Relaxed surfaces of Mg3In4 (I4/mmm)

Miller indices refer to the conventional cell with roughly a = 3.2 Å, c = 30.5 Å. A slab's termination, or an adsorbate's site, needn't be the most stable one. Unless it was free, the lattice is the bulk crystal's, which may come from another functional.

A (001) slab (4 In and 3 Mg atoms), relaxed in r2SCAN+rVV10:
7
Lattice="3.2337 0 0 0 3.2337 0 0 0 27.2584" pbc="T T F"
In 0 0 7.096
Mg 1.617 1.617 9.281
In 0 0 11.464
Mg 1.617 1.617 13.629
In 0 0 15.795
Mg 1.617 1.617 17.978
In 0 0 20.162

A (107) slab (16 In and 12 Mg atoms), relaxed in r2SCAN+rVV10:
28
Lattice="3.2337 0 0 -1.6169 19.0348 0 0 0 22.2587" pbc="T T F"
In 1.617 6.151 7.143
In 1.617 0.745 7.224
In 0 9.024 7.224
Mg 1.617 11.762 7.185
In 0 14.444 7.188
Mg 1.617 17.119 7.196
Mg 0 3.405 7.259
In 1.617 4.238 9.836
In 0 7.149 9.813
Mg 1.617 9.868 9.827
In 0 12.559 9.794
Mg 1.617 15.212 9.835
In 0 17.902 9.837
Mg 0 1.512 9.868
In 1.617 2.272 12.446
In 0 5.183 12.422
Mg 1.617 7.909 12.391
In 0 10.554 12.422
Mg 1.617 13.243 12.424
Mg 1.617 18.587 12.432
In 0 15.897 12.464
In 1.617 0.397 15.035
Mg 1.617 6.016 15
In 0 8.676 15.034
In 0 3.27 15.115
Mg 1.617 11.337 15.062
In 0 14.012 15.071
Mg 1.617 16.694 15.074

A (105) slab (16 In and 12 Mg atoms), relaxed in r2SCAN+rVV10:
28
Lattice="3.2337 0 0 -1.6169 17.3084 0 0 0 25.462" pbc="T T F"
In 1.617 1.543 7.873
Mg 1.617 16.331 8.047
In 0 13.837 8.275
Mg 1.617 11.327 8.508
In 0 8.808 8.73
Mg 1.617 6.279 8.929
In 0 3.754 9.24
In 1.617 0.07 10.603
Mg 1.617 14.845 10.891
In 0 12.338 11.103
Mg 1.617 9.806 11.355
In 0 7.269 11.531
Mg 1.617 4.738 11.798
In 0 2.179 12.068
In 0 15.823 13.394
Mg 1.617 13.264 13.664
In 0 10.733 13.931
Mg 1.617 8.197 14.108
In 0 5.664 14.359
Mg 1.617 3.157 14.571
In 0 0.624 14.859
In 0 14.249 16.222
Mg 1.617 11.724 16.533
In 0 9.194 16.732
Mg 1.617 6.676 16.954
In 0 4.166 17.187
Mg 1.617 1.672 17.415
In 1.617 16.459 17.589

A (110) slab (20 In and 15 Mg atoms), relaxed in r2SCAN+rVV10:
35
Lattice="4.5732 0 0 -2.2866 15.3044 0 0 0 23.4863" pbc="T T F"
In 2.283 6.526 7.021
In 0.004 8.779 7.021
In 2.285 2.141 7.1
Mg 0 4.255 7.127
Mg 2.286 11.049 7.127
In 0.001 13.163 7.1
Mg 0 0 7.155
Mg 2.287 0 9.441
In 0.001 2.155 9.444
Mg 2.285 4.316 9.412
In 0.001 6.482 9.369
In 2.286 8.822 9.369
Mg 0.001 10.989 9.412
In 2.285 13.149 9.444
Mg 0 0 11.743
In 2.288 2.16 11.743
Mg 0 4.33 11.743
In 2.287 6.509 11.743
In 0 8.795 11.743
Mg 2.286 10.975 11.743
In -0.001 13.145 11.743
Mg 2.287 0 14.045
In 0.001 2.155 14.042
In 2.285 13.149 14.042
Mg 2.285 4.316 14.074
In 0.001 6.482 14.118
In 2.286 8.822 14.118
Mg 0.001 10.989 14.074
Mg 0 0 16.331
In 2.285 2.141 16.387
Mg 0 4.255 16.36
Mg 2.286 11.049 16.36
In 0.001 13.163 16.387
In 2.283 6.526 16.466
In 0.004 8.779 16.466
